Relaxed structures: amorphous Al59Ta34La7 oxide

A learned potential made each cell by melting and quenching, and DFT then relaxed it at 0 K.

A cell of the glass, with its volume free (Al21La3O66Ta12), relaxed in r2SCAN+rVV10:
102
Lattice="10.8335 0 0 0 10.8335 0 0 0 10.8335" pbc="T T T"
O 9.209 2.925 0.007
La 10.438 0.961 0.29
O 8.088 7.391 0.351
Ta 7.548 2.534 0.559
O 8.949 9.952 0.59
O 10.628 5.655 0.785
Ta 9.548 8.39 1.165
O 5.389 1.212 1.288
Ta 1.541 5.409 1.327
O 2.788 10.102 1.527
O 8.056 1.108 1.665
O 2.173 7.24 1.658
O 7.245 3.652 2.118
Al 6.586 0.233 2.222
La 3.06 1.748 2.182
O 0.234 9.461 2.199
O 0.471 1.47 2.37
O 1.508 3.902 2.441
O 5.084 6.326 2.524
O 6.493 9.347 2.494
Ta 2.043 8.764 2.774
O 4.4 3.467 2.854
O 9.015 7.748 2.954
Al 5.528 7.934 2.984
Al 6.044 2.917 3.216
La 8.15 5.506 3.34
Al 10.657 0.054 3.394
Al 0.453 2.888 3.576
Al 4.595 5.075 3.624
O 3.966 8.712 3.641
O 6.332 1.237 3.7
O 9.008 10.346 3.792
O 10.181 4.181 4.058
O 1.284 7.566 4.063
O 1.477 10.402 4.126
O 6.802 7.378 4.151
O 6.161 4.33 4.338
Ta 8.024 8.848 4.432
O 10.569 1.451 4.616
O 1.968 2.446 4.595
O 3.175 5.555 4.56
O 6.459 9.909 5.24
O 3.642 0.32 5.407
Al 6.959 0.89 5.41
O 8.04 2.395 5.374
Ta 1.691 0.873 5.555
Ta 2.037 6.604 5.603
Ta 4.293 9.093 5.646
O 9.168 8.168 5.724
Al 10.067 4.562 5.784
O 8.381 5.065 5.855
O 5.559 2.138 5.997
O 2.55 8.499 5.985
Al 9.544 1.552 6.091
O 0.431 5.797 6.131
O 4.999 7.523 6.133
Ta 6.905 3.871 6.285
O 0.168 0.446 6.695
O 8.302 0.395 6.692
O 10.307 3.081 6.743
O 5.633 5.132 6.692
Ta 4.495 1.052 7.161
O 2.945 6.243 7.289
O 2.491 1.196 7.396
Al 9.605 8.151 7.428
Al 4.725 6.347 7.539
O 4.34 9.853 7.462
O 6.157 0.488 7.766
O 8.019 8.819 7.933
O 0.279 8.901 7.965
O 6.978 3.382 8.07
Al 0.183 3.356 8.349
O 1.941 3.742 8.377
Al 0.289 10.739 8.372
O 5.477 7.547 8.64
Ta 7.683 10.62 8.636
O 9.24 6.959 8.712
O 4.285 2.149 8.764
O 4.378 5.141 8.929
Al 2.6 5.301 8.934
O 9.486 0.105 9.02
O 0.583 1.743 9.008
Al 2.419 2.152 9.033
O 10.198 4.592 9.086
Al 4.766 9.122 9.145
Al 5.891 4.301 9.194
O 1.326 6.545 9.245
Ta 7.394 7.431 9.399
Al 1.322 8.345 9.423
O 6.973 5.643 9.516
Al 10.48 6.117 9.777
O 3.086 8.679 9.755
O 6.598 9.316 9.772
O 1.197 10.225 9.848
O 7.052 1.094 10.009
O 4.46 10.699 9.965
Al 5.229 1.44 10.281
O 5.833 3.201 10.566
O 10.782 7.97 10.625
Al 2.836 10.37 10.591
O 2.62 1.48 10.716
O 2.475 4.77 10.766

A cell of the glass, with its volume free (Al20La2O63Ta12), relaxed in r2SCAN+rVV10:
97
Lattice="10.7343 0 0 0 10.7343 0 0 0 10.7343" pbc="T T T"
Al 1.643 7.708 0.002
O 3.988 2.505 0.278
O 8.776 4.216 0.319
Al 0.202 10.439 0.338
Al 7.061 4.618 0.444
O 10.711 7.23 0.388
O 1.582 0.819 0.571
O 9.737 1.143 0.674
O 6.588 6.309 0.705
O 7.192 1.228 0.89
Ta 10.074 2.988 0.947
O 8.245 8.341 0.948
O 2.793 7.947 1.274
Al 4.323 8.71 1.321
Ta 3.147 1.254 1.38
O 4.148 10.473 1.405
O 0.89 3.36 1.887
Ta 9.786 7.672 1.942
O 10.714 9.488 1.902
O 6.528 3.898 1.966
Al 7.305 2.293 2.175
Al 6.598 6.798 2.428
O 5.775 8.386 2.45
O 0.327 6.319 2.617
O 8.985 2.871 2.659
O 8.31 6.521 2.86
O 3.115 2.185 3.073
O 1.899 0.077 3.491
Al 1.601 3.081 3.474
O 5.813 5.859 3.686
Al 0.558 9.592 3.681
O 6.561 2.213 3.762
Al 6.273 4.074 3.78
O 9.874 8.286 3.904
O 5.01 10.643 4.109
O 1.947 4.544 4.248
Ta 1.221 6.26 4.241
O 1.662 8.339 4.246
Al 6.077 9.133 4.17
O 0.235 2.547 4.449
Al 9.358 3.51 4.351
O 3.162 6.582 4.404
O 7.545 10.249 4.438
Ta 3.347 0.526 4.637
O 7.801 4.451 4.666
Al 8.417 6.189 4.683
O 10.099 5.221 4.843
O 10.264 10.476 4.91
Al 7.237 1.155 4.958
O 7.531 7.877 5.031
O 4.907 8.114 4.984
O 5.062 4.049 5.062
Al 8.888 9.222 5.092
Al 3.122 8.239 5.279
O 8.743 2.075 5.453
Ta 4.736 6.071 5.456
Al 10.39 1.336 5.586
O 3.13 2.025 5.732
O 3.094 9.935 5.922
O 0.879 6.78 6.094
Al 4.037 3.362 6.309
O 6.491 1.193 6.518
O 8.591 6.337 6.549
O 3.509 4.988 6.651
O 6.075 6.287 6.722
O 3.432 7.39 6.886
Al 7.267 7.636 6.972
O 8.927 9.062 6.952
Ta 10.36 5.821 7.086
O 0.364 1.63 7.152
O 6.227 9.142 7.299
O 0.932 9.533 7.389
La 7.493 3.369 7.537
O 9.828 3.983 7.511
O 5.151 3.077 7.637
O 1.3 4.989 7.95
Al 2.856 6.027 8.02
Ta 6.363 0.084 8.101
Ta 0.874 3.084 8.225
Ta 10.283 9.009 8.369
La 3.123 9.296 8.378
O 2.712 2.76 8.492
O 10.276 7.104 8.469
O 4.688 0.408 8.716
O 7.747 1.415 8.82
O 7.472 7.337 8.799
O 2.348 7.222 9.215
O 3.812 5.122 9.314
Ta 4.426 3.439 9.372
O 9.626 10.236 9.736
O 6.291 3.909 9.773
O 7.113 9.935 9.79
O 0.219 2.966 9.922
O 1.13 9.295 10.005
Ta 6.876 8.072 10.347
Al 8.21 0.569 10.372
O 5.024 8.403 10.435

A cell of the glass, with its volume free (Al21La3O66Ta12), relaxed in r2SCAN+rVV10:
102
Lattice="10.9984 0 0 0 10.9984 0 0 0 10.9984" pbc="T T T"
Al 10.768 8.834 0.121
Al 3 8.831 0.34
O 3.182 7.078 0.351
O 10.072 7.152 0.37
O 3.418 1.685 0.539
O 6.329 8.323 0.648
O 7.959 3.083 0.662
Al 6.644 4.438 0.741
O 5.231 5.73 0.747
La 1.376 0.628 1.128
O 10.059 1.729 1.056
O 5.882 1.251 1.54
O 1.835 5.07 1.521
O 4.122 3.773 1.744
Ta 3.535 5.76 1.804
O 10.323 9.226 1.761
O 3.318 9.783 1.754
Al 9.02 2.787 2.072
Al 9.849 7.6 2.105
Al 4.202 2.023 2.236
Al 6.893 8.37 2.241
O 9.361 4.507 2.404
O 6.755 4.504 2.53
O 8.206 7.205 2.653
O 7.261 9.99 2.75
O 2.857 7.342 2.918
O 2.641 1.624 3.016
O 10.963 6.583 2.98
O 8.208 1.683 3.12
Ta 6.685 0.66 3.247
O 5.453 7.967 3.221
Al 3.987 9.042 3.159
Al 8.023 5.526 3.317
O 0.378 0.352 3.38
O 0.285 3.286 3.621
Al 10.661 4.935 3.608
O 5.299 2.331 3.732
O 4.201 5.351 3.803
Al 1.376 7.161 3.864
O 4.743 10.618 3.933
Al 5.718 4.179 3.971
Ta 1.262 1.883 4.324
O 6.586 5.875 4.531
O 0.715 8.603 4.555
O 9.255 5.308 4.715
O 1.441 5.578 4.747
O 3.755 8.588 4.94
O 9.095 10.098 4.928
Ta 5.123 7.032 4.97
Ta 10.937 10.251 4.951
O 7.142 3.457 5.058
O 6.861 0.673 5.23
O 2.053 10.929 5.298
O 2.3 2.939 5.502
O 10.955 1.277 5.699
O 4.764 3.877 5.748
Ta 2.937 4.713 5.702
Ta 3.786 10.473 5.674
Al 8.338 4.383 5.917
Ta 5.849 2.253 5.993
O 4.314 1.187 6.29
O 3.921 6.342 6.31
O 6.176 7.825 6.313
Al 7.919 10.425 6.252
O 9.559 3.443 6.715
O 10.965 9.994 6.903
O 8.431 8.729 7.046
Al 10.015 1.791 7.083
O 7.714 5.557 7.057
O 8.722 0.652 7.283
O 2.185 4.812 7.39
O 4.092 9.704 7.403
O 6.54 10.621 7.444
O 0.449 7.413 7.636
O 6.6 2.404 7.652
La 10.862 5.17 7.816
Ta 7.2 7.171 7.831
Ta 10.157 8.7 7.97
Al 7.339 0.966 8.405
O 10.595 2.003 8.726
O 8.993 6.99 8.814
La 3.118 6.5 8.89
Ta 5.349 9.92 8.901
O 5.743 6.487 8.973
O 6.717 8.692 9.11
O 5.92 0.548 9.742
O 0.98 5.792 9.719
O 10.069 9.458 9.65
O 9.582 4.458 9.84
O 8.186 1.466 9.873
O 3.996 9.061 9.906
O 3.138 4.425 10.165
Ta 9.835 2.624 10.326
Al 9.135 6.089 10.364
O 5.757 3.251 10.644
Al 6.114 6.91 10.723
O 0.698 3.042 10.833
Al 1.496 4.57 10.843
O 1.402 9.412 10.939
Al 6.717 1.77 10.963
Al 4.047 3.223 10.979
O 7.534 5.815 10.962

A cell of the glass, with its volume free (Al22La2O66Ta12), relaxed in r2SCAN+rVV10:
102
Lattice="11.0016 0 0 0 11.0016 0 0 0 11.0016" pbc="T T T"
O 7.892 2.199 0.079
O 6.918 7.577 0.246
O 3.929 3.872 0.337
O 8.35 10.153 0.621
O 1.891 1.968 0.815
O 9.466 5.341 0.801
O 2.937 7.628 0.797
Ta 3.221 5.761 0.958
O 5.189 6.106 1.101
Al 4.931 10.552 1.341
Ta 8.085 0.91 1.363
O 0.606 9.429 1.379
O 9.604 8.017 1.524
O 10.322 1.242 1.622
O 6.281 0.745 1.746
Al 2.262 8.899 1.757
Al 6.068 7.455 2.004
O 3.238 10.327 2.047
Al 9.212 6.251 2.294
O 5.542 9.147 2.396
O 2.564 5.517 2.653
O 7.607 6.901 2.672
Al 10.874 8.363 2.784
O 8.554 1.604 3.106
O 10.772 6.548 3.186
O 1.663 8.151 3.249
O 1.456 1.049 3.454
Ta 10.696 1.574 3.534
O 8.603 4.944 3.561
O 5.398 6.744 3.624
Al 2.972 0.131 3.657
Al 1.478 6.43 3.694
O 4.742 0.456 3.833
Al 6.995 5.728 3.88
O 10.856 3.339 3.951
O 9.981 9.237 4.014
Al 5.614 9.9 4.009
O 7.337 10.388 4.073
La 6.546 1.957 4.375
O 6.107 4.267 4.489
Al 9.568 4.223 4.794
O 10.064 0.656 5.116
Ta 8.813 10.119 5.15
Al 5.493 7.352 5.239
O 2.743 10.374 5.153
O 1.689 6.006 5.368
O 5.408 9.015 5.453
O 8.608 2.957 5.59
O 7.001 6.386 5.602
O 10.142 5.29 6.062
O 5.575 2.633 6.344
Ta 5.866 4.625 6.434
O 7.929 0.395 6.539
O 4.69 6.46 6.554
O 8.511 8.927 6.616
Al 2.776 0.145 6.651
O 2.723 1.957 6.793
Ta 9.275 1.855 7.022
Ta 0.743 5.827 6.955
O 0.012 2.454 7.11
O 10.998 7.593 7.301
O 7.307 4.636 7.492
O 1.572 10.228 7.55
Al 4.369 2.286 7.642
La 8.533 6.688 7.592
O 4.264 0.367 7.686
O 4.552 4.209 7.817
O 9.912 0.037 7.888
Al 1.589 2.7 7.939
O 1.586 4.46 7.921
O 2.413 7.203 7.961
Al 8.421 10.091 7.999
Al 1.271 8.538 8.053
Ta 4.341 7.271 8.306
O 8.454 2.525 8.514
O 10.207 5.449 8.699
O 4.37 9.069 8.713
O 6.24 6.974 8.793
Al 0.407 10.861 8.807
O 6.961 10.326 8.965
O 5.791 1.835 9.058
O 1.151 1.426 9.198
O 3.326 2.733 9.209
Ta 5.175 10.941 9.315
O 8.813 8.829 9.439
Al 7.147 2.906 9.619
Al 4.423 4.223 9.592
O 0.723 9.252 9.561
O 4.141 6.027 9.813
O 6.251 4.413 10.033
O 10.45 0.041 10.416
O 10.619 3.331 10.476
Ta 10.782 5.339 10.487
Al 6.071 6.197 10.483
O 10.866 7.248 10.51
Al 7.277 9.145 10.507
O 4.212 0.703 10.912
Al 3.338 2.249 10.925
O 5.627 9.793 10.886
Ta 0.269 1.713 10.983
O 1.619 5.246 10.988
Ta 10.253 8.977 10.958

A cell of the glass, with its volume free (Al20La2O63Ta12), relaxed in r2SCAN+rVV10:
97
Lattice="10.5997 0 0 0 10.5997 0 0 0 10.5997" pbc="T T T"
O 9.781 1.323 0.155
Al 4.289 4.74 0.354
O 2.859 1.314 0.502
Ta 9.461 3.015 0.834
O 7.546 2.777 0.883
O 7.193 7.209 0.932
O 7.569 9.642 1.059
O 4.5 2.88 1.209
Ta 5.789 10.166 1.183
O 1.947 7.968 1.256
O 9.01 5.109 1.434
Al 10.199 6.396 1.41
O 0.784 2.942 1.505
O 5.817 4.915 1.482
Al 2.619 2.844 1.597
O 9.466 8.048 1.629
O 0.726 0.27 1.849
Al 7.365 5.681 2.042
Ta 6.16 3.051 2.162
O 3.003 4.576 2.157
Al 7.777 8.364 2.337
O 6.065 1.004 2.351
O 5.205 9.021 2.567
O 0.665 6.047 2.739
O 9.336 2.429 2.79
Al 0.472 1.741 2.984
O 2.326 1.966 3.24
O 7.494 4.195 3.217
La 0.795 8.964 3.207
O 7.618 6.878 3.328
Ta 2.264 5.501 3.618
O 3.106 7.116 3.622
O 5.508 2.805 3.94
Al 4.103 8.548 3.901
O 7.755 9.343 3.854
O 2.926 9.847 3.871
O 0.124 0.476 4.298
Ta 8.863 3.542 4.435
Al 2.84 0.857 4.512
O 0.148 2.947 4.668
Al 8.143 7.828 4.698
O 9.864 7.794 4.695
La 6.411 0.489 4.81
O 5.569 5.575 4.868
O 3.161 4.291 4.979
Al 4.937 4.015 5.058
O 8.075 2.163 5.291
O 1.183 5.66 5.397
O 4.937 8.349 5.395
O 4.282 1.074 5.49
O 8.72 5.072 5.631
Al 0.292 7.115 5.879
Ta 0.098 1.409 5.981
O 1.958 1.209 6.127
Al 5.181 6.734 6.077
O 1.516 8.326 6.104
O 7.427 7.538 6.248
Al 2.364 4.932 6.592
O 5.18 3.256 6.676
O 9.461 0.03 6.752
O 3.5 6.365 6.778
Al 3.726 2.05 6.875
O 10.081 2.772 7.119
Ta 8.023 6.02 7.213
Al 2.751 7.913 7.215
O 6.443 10.592 7.262
O 2.732 3.386 7.423
O 9.958 6.743 7.363
O 6.015 5.889 7.479
Al 5.864 4.187 8.018
O 7.669 4.162 7.966
O 3.963 8.946 7.981
O 1.226 5.036 8.166
Ta 8.245 10.467 8.178
O 4.097 1.222 8.415
Al 8.991 3.086 8.413
Ta 5.159 10.162 8.7
O 8.149 1.57 8.753
Al 0.429 6.451 8.757
O 1.885 7.462 8.751
Al 1.717 3.504 8.896
O 8.024 6.793 8.982
O 1.148 1.866 9.092
O 6.894 9.242 9.225
O 9.382 9.475 9.373
O 5.148 3.754 9.533
O 9.832 3.859 9.731
O 1.769 9.716 9.859
Al 4.215 2.193 10.067
O 5.522 0.844 10.289
O 2.805 3.685 10.306
O 10.223 6.831 10.264
Ta 2.907 8.039 10.346
Ta 8.456 8.028 10.291
O 3.827 6.398 10.496
O 4.505 9.228 10.496
Ta 1.111 0.665 10.568

A cell of the glass, with its volume free (Al21La3O66Ta12), relaxed in r2SCAN+rVV10:
102
Lattice="10.6723 0 0 0 10.6723 0 0 0 10.6723" pbc="T T T"
O 7.738 2.179 0.139
Al 9.657 6.14 0.086
Al 0.516 0.947 0.189
La 6.619 4.201 0.196
O 3.807 9.199 0.202
Al 3.154 7.591 0.438
O 3.787 1.382 0.629
O 1.409 2.364 0.791
Ta 5.751 9.579 0.77
O 0.902 10.09 1.062
Al 0.263 8.416 1.168
O 7.46 10.289 1.224
Ta 3.193 3.105 1.267
Al 8.139 1.243 1.548
O 1.703 7.467 1.475
O 2.156 4.688 1.632
O 4.052 6.457 1.551
O 9.922 1.211 1.715
O 9.465 6.042 1.836
O 6.696 6.007 1.869
La 0.077 3.713 2.331
O 4.939 10.447 2.328
O 4.774 3.345 2.393
O 8.106 3.701 2.43
O 9.786 8.941 2.442
Al 10.634 10.468 2.52
Al 2.42 6.212 2.611
O 5.721 8.254 2.718
Ta 5.253 6.412 3.124
O 7.649 1.299 3.237
Ta 8.151 5.645 3.198
O 2.541 2.644 3.329
O 1.007 5.765 3.634
O 3.366 7.614 3.63
La 7.65 9.545 3.692
Al 7.16 2.918 3.808
O 3.663 5.211 3.849
Ta 4.275 9.518 3.907
O 6.445 4.786 4.004
O 0.723 10.626 4.031
O 3.351 0.491 4.314
Ta 4.076 3.409 4.285
O 7.867 7.144 4.342
O 9.433 4.799 4.368
O 5.63 2.383 4.638
O 0.224 2.487 4.567
Ta 1.734 1.243 4.91
O 5.695 9.687 4.961
O 5.179 6.784 5.079
Ta 0.263 5.733 5.371
Al 3.44 7.191 5.477
O 7.932 2.861 5.578
O 3.172 8.929 5.628
O 2.861 2.824 5.825
O 9.99 7.21 5.815
Al 9.705 2.767 5.859
O 8.319 9.351 5.939
O 1.97 6.291 6.006
Al 8.291 7.572 6.225
O 5.056 4.159 6.422
O 10.573 4.203 6.544
O 1.722 0.418 6.696
Ta 6.3 2.669 6.705
Al 5.445 5.929 6.658
O 9.817 1.267 6.803
O 5.645 0.984 6.859
O 7.116 6.372 6.938
Al 2.62 9.549 7.139
O 3.967 6.743 7.202
Al 8.92 10.391 7.188
Al 2.792 3.007 7.594
Al 2.259 6.575 7.904
O 1.66 8.288 7.928
O 6.337 8.681 8.006
O 10.327 9.797 8.043
Al 0.435 0.812 8.122
O 8.791 7.715 8.1
O 4.013 10.023 8.103
Al 5.959 10.382 8.091
O 1.151 2.589 8.174
O 2.66 4.655 8.224
O 0.427 6.147 8.226
O 7.713 0.419 8.262
O 6.829 2.955 8.444
Al 10.56 8.055 8.475
O 3.793 2.014 8.601
O 9.204 3.448 8.568
Ta 0.173 4.223 8.628
O 5.633 5.709 8.939
Ta 7.042 7.183 8.889
Al 8.347 1.898 9.156
Al 3.953 5.276 9.338
O 1.689 0.362 9.463
O 10.005 1.232 9.589
Ta 3.577 0.473 9.662
O 2.955 6.664 9.665
O 5.626 0.067 9.884
O 8.109 5.901 10.01
O 10.345 7.731 10.321
O 4.177 4.023 10.535
O 10.642 4.696 10.469
O 6.423 8.013 10.564
